Relaxed surfaces of TiSi2 (Cmcm)

Miller indices refer to the conventional cell with roughly a = 3.5 Å, b = 13.5 Å, c = 3.6 Å. A slab's termination, or an adsorbate's site, needn't be the most stable one. Unless it was free, the lattice is the bulk crystal's, which may come from another functional.

A (010) slab with Si2 beyond the crystal's formula (Si10Ti4), relaxed in r2SCAN:
14
Lattice="3.5261 0 0 0 3.5666 0 0 0 28.2184" pbc="T T F"
Si 0 0.892 7.238
Si 1.763 2.675 7.318
Ti 1.763 0.892 9.387
Si 0 2.675 9.841
Si 0 0.892 11.48
Ti 1.763 2.675 12.126
Si 1.763 0.892 14.102
Si 0 2.675 14.116
Ti 0 0.892 16.092
Si 1.763 2.675 16.739
Si 1.763 0.892 18.377
Ti 0 2.675 18.831
Si 0 0.892 20.9
Si 1.763 2.675 20.98

A (010) slab with Si4 beyond the crystal's formula (Si8Ti2), relaxed in r2SCAN:
10
Lattice="3.5261 0 0 0 3.5666 0 0 0 25.4221" pbc="T T F"
Si 0 2.675 7.624
Si 0 0.892 9.332
Si 1.763 2.675 9.35
Ti 1.763 0.892 11.311
Si 0 2.675 11.922
Si 0 0.892 13.5
Ti 1.763 2.675 14.111
Si 1.763 0.892 16.072
Si 0 2.675 16.09
Si 0 0.892 17.798
